Relaxed point defects in Ta3Hf5W4C12 (C2/m)

Each is one defect in a periodic cell, named by the atoms that it adds and removes. Nearby atoms may have rearranged, and its site needn't be the most stable one. Unless it was free, the lattice is the bulk crystal's, which may come from another functional.

One C vacancy (C35Hf15Ta9W12), relaxed in r2SCAN:
71
Lattice="0 9.3937 0 8.136 -4.6968 0.0018 8.143 -14.0905 -10.5939" pbc="T T T"
Ta 13.562 -14.091 -10.578
Hf 8.144 -10.955 -10.591
Hf 13.562 -10.959 -10.573
Ta 10.843 -9.394 -10.556
Hf 8.144 -7.832 -10.591
Hf 13.562 -7.828 -10.573
C 12.683 -12.545 -9.266
C 9.966 -10.956 -9.268
C 7.194 -9.394 -9.254
C 9.966 -7.832 -9.268
C 7.282 -6.241 -9.277
C 12.683 -6.243 -9.266
C 7.282 -3.153 -9.277
C 12.615 -9.394 -9.234
W 11.736 -10.998 -7.968
Ta 9.044 -9.394 -7.965
W 6.333 -7.814 -7.972
W 11.736 -7.789 -7.968
Ta 6.37 -4.697 -7.97
W 6.333 -1.579 -7.972
W 9.043 -6.273 -7.945
Ta 11.767 -4.697 -7.934
W 9.043 -3.121 -7.945
C 12.671 -12.529 -6.662
C 9.95 -10.978 -6.66
C 7.219 -9.394 -6.679
C 12.643 -9.394 -6.689
C 9.95 -7.81 -6.66
C 7.259 -6.281 -6.666
C 12.671 -6.258 -6.662
C 9.934 -4.697 -6.732
C 7.259 -3.112 -6.666
Hf 10.855 -9.394 -5.291
Hf 8.141 -7.841 -5.296
Hf 5.429 -6.252 -5.295
Hf 10.849 -6.248 -5.298
Hf 8.148 -4.697 -5.301
Hf 5.429 -3.141 -5.295
Hf 10.849 -3.146 -5.298
Hf 8.141 -1.552 -5.296
Hf 5.433 0 -5.288
C 9.037 -6.272 -3.925
C 6.346 -4.697 -3.917
C 3.615 -3.12 -3.927
C 9.037 -3.121 -3.925
C 6.324 -1.578 -3.923
C 3.635 0 -3.913
C 9.06 0 -3.913
C 6.324 1.578 -3.923
C 3.615 3.12 -3.927
W 9.95 -7.825 -2.625
W 7.228 -6.27 -2.629
Ta 4.521 -4.697 -2.624
Ta 9.954 -4.697 -2.621
W 7.228 -3.124 -2.629
W 4.521 -1.577 -2.626
W 9.95 -1.569 -2.625
Ta 7.238 0 -2.628
W 4.521 1.577 -2.626
C 9.016 -6.261 -1.337
C 6.38 -4.697 -1.334
C 3.581 -3.131 -1.314
C 9.016 -3.133 -1.337
C 6.303 -1.548 -1.322
C 3.668 0 -1.339
C 9.085 0 -1.33
C 6.303 1.548 -1.322
C 3.581 3.131 -1.314
Ta 8.072 -4.697 -0.091
Hf 2.73 -1.587 -0.039
Hf 2.73 1.587 -0.039
